Relaxed structures: Fm-3m ZrO2(111) on Fm-3m MgO(100)

5 cells of ZrO2(111) on 6 of MgO(100), with [1-21] along [011]; the film is strained by −1.2% and −4.9% in the plane and +3.7% along its normal. The learned potential PET-MAD placed the film on the substrate, for up to three pairs of terminations. DFT then relaxed up to 6 Å on each side of the interface, with the rest of the substrate held and the rest of the film rigid, and the same atoms of each slab alone.

The interface (54 Mg, 124 O and 35 Zr atoms), relaxed in r2SCAN+rVV10:
213
Lattice="-5.9181 0 0 -2.9591 -8.8772 0 0 0 53.76" pbc="T T F"
O -7.4 -7.398 7.437
O -4.441 -7.398 7.437
O -4.441 -4.439 7.437
O -1.482 -4.439 7.437
O -4.441 -1.48 7.437
O -1.482 -1.48 7.437
Mg -5.921 -5.918 7.453
Mg -2.962 -5.918 7.453
Mg -5.921 -2.959 7.453
Mg -2.962 -2.959 7.453
Mg -2.962 0 7.453
Mg -0.003 0 7.453
Mg -7.4 -7.398 9.541
Mg -4.441 -7.398 9.541
Mg -4.441 -4.439 9.541
Mg -1.482 -4.439 9.541
Mg -4.441 -1.48 9.541
Mg -1.482 -1.48 9.541
O -5.921 -5.919 9.56
O -2.962 -5.919 9.56
O -5.921 -2.96 9.56
O -2.962 -2.96 9.56
O -2.962 -0.001 9.56
O -0.003 -0.001 9.56
Mg -5.92 -5.918 11.636
Mg -2.961 -5.918 11.636
Mg -5.92 -2.959 11.636
Mg -2.961 -2.959 11.636
Mg -2.961 0 11.636
Mg -0.002 0 11.636
O -7.399 -7.398 11.653
O -4.44 -7.398 11.653
O -4.44 -4.439 11.653
O -1.481 -4.439 11.653
O -4.44 -1.48 11.653
O -1.481 -1.48 11.653
Mg -7.398 -7.398 13.736
Mg -4.439 -7.398 13.736
O -5.918 -5.918 13.736
O -2.959 -5.918 13.736
Mg -4.439 -4.439 13.736
Mg -1.48 -4.439 13.736
O -5.918 -2.959 13.736
O -2.959 -2.959 13.736
Mg -4.439 -1.48 13.736
Mg -1.48 -1.48 13.736
O -2.959 0 13.736
O 0 0 13.736
O -7.398 -7.398 15.828
O -4.439 -7.398 15.828
Mg -5.918 -5.918 15.828
Mg -2.959 -5.918 15.828
O -4.439 -4.439 15.828
O -1.48 -4.439 15.828
Mg -5.918 -2.959 15.828
Mg -2.959 -2.959 15.828
O -4.439 -1.48 15.828
O -1.48 -1.48 15.828
Mg -2.959 0 15.828
Mg 0 0 15.828
Mg -7.398 -7.398 17.921
Mg -4.439 -7.398 17.921
O -5.918 -5.918 17.921
O -2.959 -5.918 17.921
Mg -4.439 -4.439 17.921
Mg -1.48 -4.439 17.921
O -5.918 -2.959 17.921
O -2.959 -2.959 17.921
Mg -4.439 -1.48 17.921
Mg -1.48 -1.48 17.921
O -2.959 0 17.921
O 0 0 17.921
Mg -5.916 -8.872 20.021
Mg -2.96 -8.868 20.019
O -7.397 -7.399 20.022
O -4.438 -7.406 20.029
Mg -5.917 -5.92 20.031
Mg -2.958 -5.915 20.031
O -4.438 -4.437 20.022
O -1.478 -4.43 20.029
Mg -5.918 -2.967 20.019
Mg -2.957 -2.964 20.021
O -4.439 -1.479 20
O -1.478 -1.479 20.03
Mg -4.456 -1.479 22.028
Mg -4.426 -7.384 22.135
O -5.915 -5.924 22.116
O -2.956 -5.911 22.116
Mg -7.384 -4.452 22.135
O -5.887 -2.943 22.14
O -2.991 -2.932 22.137
Mg -1.457 -1.479 22.135
O -5.887 -0.015 22.14
O -2.99 -0.027 22.137
Mg -7.404 -7.384 22.15
Mg -4.446 -4.452 22.151
Mg -5.872 -8.855 24.189
O -7.39 -7.401 24.241
O -4.437 -7.396 24.179
O -7.395 -4.44 24.177
O -4.431 -4.433 24.246
Mg -2.912 -2.984 24.187
O -1.473 -1.48 24.154
Mg -3.003 -8.797 24.314
Mg -5.911 -5.965 24.293
Mg -2.951 -5.871 24.284
Mg -5.962 -3.035 24.317
O -4.478 -1.475 24.733
O -2.871 -8.546 26.437
O -5.833 -3.266 26.438
O -5.751 -6.633 26.543
O -2.786 -5.158 26.554
O -2.577 -1.46 26.565
Zr -4.665 -1.465 26.838
Zr -7.641 -6.802 27.423
Zr -4.684 -4.998 27.416
Zr -4.671 -8.629 27.529
Zr -1.716 -3.179 27.53
O -6.752 -8.652 28.04
O -3.796 -3.146 28.038
O -3.769 -6.825 28.245
O -0.6 -1.465 28.199
O -6.726 -4.979 28.251
O -4.715 -8.623 29.637
O -7.581 -6.848 29.606
O -4.618 -4.954 29.605
O -1.758 -3.18 29.637
O -4.616 -1.463 29.862
Zr -3.669 -6.769 30.425
Zr -6.627 -5.033 30.427
Zr -6.66 -8.612 30.462
Zr -3.701 -3.192 30.464
Zr -0.687 -1.462 30.45
O -8.661 -8.518 31.223
O -5.637 -6.762 31.202
O -2.677 -5.04 31.204
O -5.703 -3.284 31.223
O -2.639 -1.462 31.294
O -6.577 -8.564 32.706
O -3.618 -6.789 32.706
O -6.577 -5.013 32.706
O -3.618 -3.238 32.706
O -0.659 -1.462 32.706
Zr -8.563 -8.564 33.488
Zr -5.604 -6.788 33.488
Zr -2.645 -5.013 33.488
Zr -5.604 -3.237 33.488
Zr -2.645 -1.462 33.488
O -4.633 -8.564 34.27
O -7.592 -6.789 34.27
O -4.633 -5.013 34.27
O -1.674 -3.238 34.27
O -4.633 -1.462 34.27
O -8.55 -8.564 35.747
O -5.59 -6.789 35.747
O -2.631 -5.013 35.747
O -5.59 -3.238 35.747
O -2.631 -1.462 35.747
Zr -4.618 -8.564 36.53
Zr -7.577 -6.788 36.53
Zr -4.618 -5.013 36.53
Zr -1.659 -3.237 36.53
Zr -4.618 -1.462 36.53
O -6.606 -8.564 37.312
O -3.646 -6.789 37.312
O -6.606 -5.013 37.312
O -3.646 -3.238 37.312
O -0.687 -1.462 37.312
O -4.604 -8.564 38.789
O -7.563 -6.789 38.789
O -4.604 -5.013 38.789
O -1.645 -3.238 38.789
O -4.604 -1.462 38.789
Zr -6.591 -8.564 39.572
Zr -3.631 -6.788 39.572
Zr -6.591 -5.013 39.572
Zr -3.632 -3.237 39.572
Zr -0.672 -1.462 39.572
O -8.578 -8.564 40.354
O -5.619 -6.789 40.354
O -2.66 -5.013 40.354
O -5.619 -3.238 40.354
O -2.66 -1.462 40.354
O -6.544 -8.565 41.826
O -3.585 -6.79 41.826
O -6.544 -5.014 41.826
O -3.585 -3.239 41.826
O -0.626 -1.464 41.826
Zr -8.525 -8.566 42.604
Zr -5.566 -6.79 42.604
Zr -2.607 -5.015 42.604
Zr -5.566 -3.239 42.604
Zr -2.607 -1.464 42.604
O -4.59 -8.566 43.391
O -7.549 -6.79 43.391
O -4.59 -5.015 43.391
O -1.631 -3.239 43.391
O -4.59 -1.464 43.391
O -8.469 -8.566 44.818
O -5.51 -6.79 44.818
O -2.551 -5.015 44.818
O -5.51 -3.24 44.818
O -2.551 -1.464 44.818
Zr -4.564 -8.569 45.602
Zr -7.523 -6.794 45.602
Zr -4.564 -5.019 45.602
Zr -1.605 -3.243 45.602
Zr -4.564 -1.468 45.602
O -6.5 -8.564 46.458
O -3.541 -6.789 46.458
O -6.5 -5.013 46.458
O -3.541 -3.238 46.458
O -0.582 -1.463 46.458

The strained slab of Fm-3m ZrO2(111) alone (70 O and 35 Zr atoms), relaxed in r2SCAN+rVV10:
105
Lattice="-5.9181 0 0 -2.9591 -8.8772 0 0 0 33.6" pbc="T T F"
O -8.725 -8.549 6.858
O -5.766 -6.775 6.858
O -2.807 -5 6.858
O -5.766 -3.225 6.858
O -2.806 -1.449 6.858
Zr -4.745 -8.551 7.711
Zr -7.705 -6.776 7.71
Zr -4.746 -5.001 7.711
Zr -1.786 -3.225 7.711
Zr -4.745 -1.45 7.712
O -6.753 -8.551 8.495
O -3.795 -6.775 8.495
O -6.753 -5 8.495
O -3.794 -3.224 8.495
O -0.834 -1.449 8.495
O -4.715 -8.551 9.923
O -7.674 -6.775 9.923
O -4.715 -4.999 9.923
O -1.756 -3.224 9.923
O -4.715 -1.449 9.923
Zr -6.698 -8.55 10.712
Zr -3.739 -6.775 10.712
Zr -6.698 -4.999 10.712
Zr -3.739 -3.224 10.713
Zr -0.78 -1.449 10.712
O -8.679 -8.55 11.499
O -5.719 -6.775 11.499
O -2.76 -4.999 11.499
O -5.72 -3.224 11.499
O -2.76 -1.448 11.499
O -6.643 -8.55 12.978
O -3.684 -6.774 12.978
O -6.643 -4.999 12.978
O -3.684 -3.223 12.978
O -0.725 -1.448 12.978
Zr -8.629 -8.549 13.76
Zr -5.67 -6.774 13.76
Zr -2.711 -4.998 13.76
Zr -5.67 -3.223 13.76
Zr -2.711 -1.448 13.76
O -4.699 -8.55 14.542
O -7.658 -6.774 14.542
O -4.699 -4.999 14.542
O -1.74 -3.223 14.542
O -4.699 -1.448 14.542
O -8.615 -8.55 16.019
O -5.656 -6.774 16.019
O -2.697 -4.999 16.019
O -5.656 -3.223 16.019
O -2.697 -1.448 16.019
Zr -4.684 -8.549 16.802
Zr -7.643 -6.774 16.802
Zr -4.684 -4.998 16.802
Zr -1.725 -3.223 16.802
Zr -4.684 -1.448 16.802
O -6.671 -8.55 17.584
O -3.712 -6.774 17.584
O -6.671 -4.999 17.584
O -3.712 -3.223 17.584
O -0.753 -1.448 17.584
O -4.67 -8.55 19.061
O -7.629 -6.774 19.061
O -4.67 -4.999 19.061
O -1.711 -3.223 19.061
O -4.67 -1.448 19.061
Zr -6.657 -8.549 19.844
Zr -3.697 -6.774 19.844
Zr -6.656 -4.998 19.844
Zr -3.697 -3.223 19.844
Zr -0.738 -1.448 19.844
O -8.644 -8.55 20.626
O -5.685 -6.774 20.626
O -2.726 -4.999 20.626
O -5.685 -3.223 20.626
O -2.726 -1.448 20.626
O -6.61 -8.551 22.098
O -3.651 -6.775 22.098
O -6.61 -5 22.098
O -3.651 -3.224 22.098
O -0.692 -1.449 22.098
Zr -8.591 -8.551 22.876
Zr -5.632 -6.776 22.876
Zr -2.673 -5 22.876
Zr -5.632 -3.225 22.876
Zr -2.673 -1.45 22.876
O -4.656 -8.551 23.663
O -7.615 -6.776 23.663
O -4.656 -5 23.663
O -1.696 -3.225 23.663
O -4.656 -1.449 23.663
O -8.535 -8.552 25.09
O -5.576 -6.776 25.09
O -2.617 -5.001 25.09
O -5.576 -3.225 25.09
O -2.617 -1.45 25.09
Zr -4.63 -8.555 25.874
Zr -7.589 -6.779 25.874
Zr -4.63 -5.004 25.874
Zr -1.671 -3.229 25.874
Zr -4.63 -1.453 25.874
O -6.566 -8.55 26.73
O -3.607 -6.774 26.73
O -6.566 -4.999 26.73
O -3.607 -3.224 26.73
O -0.648 -1.448 26.73
